Relaxed structures from a DFT study of the Al adatom on Al/Zr-terminated L12 Al3Zr(100)

They can include metastable forms and reference structures, such as a clean host or a free molecule. Learned potentials proposed many of the starting structures, and made any amorphous part.

The clean face (7 Al and 3 Zr atoms), relaxed in r2SCAN with the first 4 atoms held:
10
Lattice="4.0863 0 0 0 4.0863 0 0 0 23" pbc="T T F"
Zr 0 0 6.5
Al 2.043 2.043 6.5
Al 2.043 0 8.543
Al 0 2.043 8.543
Zr 0 0 10.61
Al 2.043 2.043 10.605
Al 2.043 0 12.684
Al 0 2.043 12.684
Zr 0 0 14.602
Al 2.043 2.043 14.765

A slab (56 Al and 24 Zr atoms), relaxed in r2SCAN with the first 32 atoms held:
80
Lattice="8.1727 -8.1727 0 8.1727 8.1727 0 0 0 23" pbc="T T F"
Al 6.13 -6.13 6.5
Zr 4.086 -4.086 6.5
Zr 8.173 -4.086 6.5
Al 2.043 -2.043 6.5
Al 6.13 -2.043 6.5
Al 10.216 -2.043 6.5
Zr 0 0 6.5
Zr 4.086 0 6.5
Zr 8.173 0 6.5
Zr 12.259 0 6.5
Al 2.043 2.043 6.5
Al 6.13 2.043 6.5
Al 10.216 2.043 6.5
Zr 4.086 4.086 6.5
Zr 8.173 4.086 6.5
Al 6.13 6.13 6.5
Al 8.173 -6.13 8.543
Al 6.13 -4.086 8.543
Al 10.216 -4.086 8.543
Al 4.086 -2.043 8.543
Al 8.173 -2.043 8.543
Al 12.259 -2.043 8.543
Al 2.043 0 8.543
Al 6.13 0 8.543
Al 10.216 0 8.543
Al 14.302 0 8.543
Al 4.086 2.043 8.543
Al 8.173 2.043 8.543
Al 12.259 2.043 8.543
Al 6.13 4.086 8.543
Al 10.216 4.086 8.543
Al 8.173 6.13 8.543
Al 6.13 -6.13 10.607
Zr 4.086 -4.086 10.612
Zr 8.173 -4.086 10.612
Al 2.043 -2.043 10.607
Al 6.13 -2.043 10.607
Al 10.216 -2.043 10.607
Zr 0 0 10.612
Zr 4.086 0 10.612
Zr 8.173 0 10.612
Zr 12.259 0 10.612
Al 2.043 2.043 10.607
Al 6.13 2.043 10.607
Al 10.216 2.043 10.607
Zr 4.086 4.086 10.612
Zr 8.173 4.086 10.612
Al 6.13 6.13 10.607
Al 8.173 -6.13 12.689
Al 6.13 -4.086 12.689
Al 10.216 -4.086 12.689
Al 4.086 -2.043 12.689
Al 8.173 -2.043 12.689
Al 12.259 -2.043 12.689
Al 2.043 0 12.689
Al 6.13 0 12.689
Al 10.216 0 12.689
Al 14.302 0 12.689
Al 4.086 2.043 12.689
Al 8.173 2.043 12.689
Al 12.259 2.043 12.689
Al 6.13 4.086 12.689
Al 10.216 4.086 12.689
Al 8.173 6.13 12.689
Zr 4.086 -4.086 14.604
Zr 8.173 -4.086 14.604
Zr 0 0 14.604
Zr 4.086 0 14.604
Zr 8.173 0 14.604
Zr 12.259 0 14.604
Zr 4.086 4.086 14.604
Zr 8.173 4.086 14.604
Al 6.13 -6.13 14.77
Al 2.043 -2.043 14.77
Al 6.13 -2.043 14.77
Al 10.216 -2.043 14.77
Al 2.043 2.043 14.77
Al 6.13 2.043 14.77
Al 10.216 2.043 14.77
Al 6.13 6.13 14.77

A slab (57 Al and 24 Zr atoms), relaxed in r2SCAN with the first 32 atoms held:
81
Lattice="8.1727 -8.1727 0 8.1727 8.1727 0 0 0 23" pbc="T T F"
Al 6.13 -6.13 6.5
Zr 4.086 -4.086 6.5
Zr 8.173 -4.086 6.5
Al 2.043 -2.043 6.5
Al 6.13 -2.043 6.5
Al 10.216 -2.043 6.5
Zr 0 0 6.5
Zr 4.086 0 6.5
Zr 8.173 0 6.5
Zr 12.259 0 6.5
Al 2.043 2.043 6.5
Al 6.13 2.043 6.5
Al 10.216 2.043 6.5
Zr 4.086 4.086 6.5
Zr 8.173 4.086 6.5
Al 6.13 6.13 6.5
Al 8.173 -6.13 8.543
Al 6.13 -4.086 8.543
Al 10.216 -4.086 8.543
Al 4.086 -2.043 8.543
Al 8.173 -2.043 8.543
Al 12.259 -2.043 8.543
Al 2.043 0 8.543
Al 6.13 0 8.543
Al 10.216 0 8.543
Al 14.302 0 8.543
Al 4.086 2.043 8.543
Al 8.173 2.043 8.543
Al 12.259 2.043 8.543
Al 6.13 4.086 8.543
Al 10.216 4.086 8.543
Al 8.173 6.13 8.543
Al 6.131 -6.127 10.611
Al 10.216 -6.128 10.602
Zr 8.174 -4.086 10.613
Zr 12.257 -4.086 10.613
Al 2.043 -2.044 10.604
Al 6.131 -2.046 10.611
Al 10.216 -2.045 10.602
Zr 4.087 -0.002 10.613
Zr 8.172 0.002 10.613
Zr 12.259 0.002 10.614
Al 6.128 2.046 10.611
Al 10.216 2.044 10.604
Zr 8.177 4.086 10.608
Zr 12.255 4.086 10.608
Al 6.128 6.127 10.611
Zr 8.172 8.171 10.613
Al 8.173 -6.128 12.688
Al 6.126 -4.086 12.693
Al 10.216 -4.087 12.698
Al 4.086 -2.043 12.689
Al 8.173 -2.044 12.689
Al 12.259 -2.044 12.69
Al 2.043 0.004 12.685
Al 6.129 0 12.687
Al 10.216 -0.005 12.686
Al 14.302 0 12.687
Al 4.086 2.045 12.689
Al 8.173 2.043 12.689
Al 12.259 2.044 12.689
Al 6.132 4.086 12.694
Al 10.216 4.086 12.684
Al 8.173 6.129 12.688
Zr 8.172 -8.161 14.609
Zr 8.146 -4.086 14.642
Zr 4.087 0.012 14.609
Zr 8.172 -0.012 14.61
Zr 12.26 -0.012 14.61
Zr 4.113 4.087 14.643
Zr 8.182 4.086 14.604
Zr 12.249 4.086 14.604
Al 2.043 -2.037 14.764
Al 6.108 -2.038 14.761
Al 10.216 -2.025 14.793
Al 2.043 2.026 14.79
Al 6.15 2.039 14.762
Al 10.216 2.038 14.764
Al 14.281 2.039 14.762
Al 6.151 6.135 14.761
Al 10.215 -4.088 16.58

A slab (57 Al and 24 Zr atoms), relaxed in r2SCAN with the first 32 atoms held:
81
Lattice="8.1727 -8.1727 0 8.1727 8.1727 0 0 0 23" pbc="T T F"
Al 6.13 -6.13 6.5
Zr 4.086 -4.086 6.5
Zr 8.173 -4.086 6.5
Al 2.043 -2.043 6.5
Al 6.13 -2.043 6.5
Al 10.216 -2.043 6.5
Zr 0 0 6.5
Zr 4.086 0 6.5
Zr 8.173 0 6.5
Zr 12.259 0 6.5
Al 2.043 2.043 6.5
Al 6.13 2.043 6.5
Al 10.216 2.043 6.5
Zr 4.086 4.086 6.5
Zr 8.173 4.086 6.5
Al 6.13 6.13 6.5
Al 8.173 -6.13 8.543
Al 6.13 -4.086 8.543
Al 10.216 -4.086 8.543
Al 4.086 -2.043 8.543
Al 8.173 -2.043 8.543
Al 12.259 -2.043 8.543
Al 2.043 0 8.543
Al 6.13 0 8.543
Al 10.216 0 8.543
Al 14.302 0 8.543
Al 4.086 2.043 8.543
Al 8.173 2.043 8.543
Al 12.259 2.043 8.543
Al 6.13 4.086 8.543
Al 10.216 4.086 8.543
Al 8.173 6.13 8.543
Al 6.132 -6.128 10.611
Al 10.213 -6.128 10.611
Zr 8.173 -4.085 10.613
Al 2.043 -2.043 10.604
Al 6.132 -2.043 10.602
Al 10.214 -2.043 10.602
Zr 4.085 0 10.613
Zr 8.173 -0.002 10.613
Zr 12.261 0 10.613
Al 6.132 2.042 10.611
Al 10.213 2.042 10.611
Zr 4.088 4.086 10.613
Zr 8.173 4.09 10.608
Zr 12.257 4.086 10.613
Al 6.13 6.13 10.604
Zr 8.173 8.169 10.608
Al 8.173 -6.133 12.693
Al 6.132 -4.086 12.689
Al 10.215 -4.086 12.689
Al 4.091 -2.043 12.685
Al 8.173 -2.043 12.698
Al 12.255 -2.043 12.686
Al 2.043 0 12.689
Al 6.131 0 12.689
Al 10.215 0 12.689
Al 14.302 0 12.689
Al 4.087 2.043 12.687
Al 8.173 2.046 12.693
Al 12.259 2.043 12.687
Al 6.13 4.087 12.688
Al 10.216 4.086 12.689
Al 8.173 6.129 12.684
Zr 4.099 -4.087 14.609
Zr 8.173 -4.114 14.643
Zr 12.247 -4.087 14.61
Zr 4.099 0 14.609
Zr 8.173 0.027 14.643
Zr 12.247 0.001 14.61
Zr 8.173 4.096 14.603
Zr 8.173 8.162 14.603
Al 2.049 -2.043 14.763
Al 6.112 -2.043 14.791
Al 10.234 -2.043 14.791
Al 14.297 -2.043 14.763
Al 2.049 2.022 14.761
Al 14.298 2.022 14.762
Al 6.125 2.064 14.762
Al 10.221 2.064 14.761
Al 8.173 -2.043 16.579
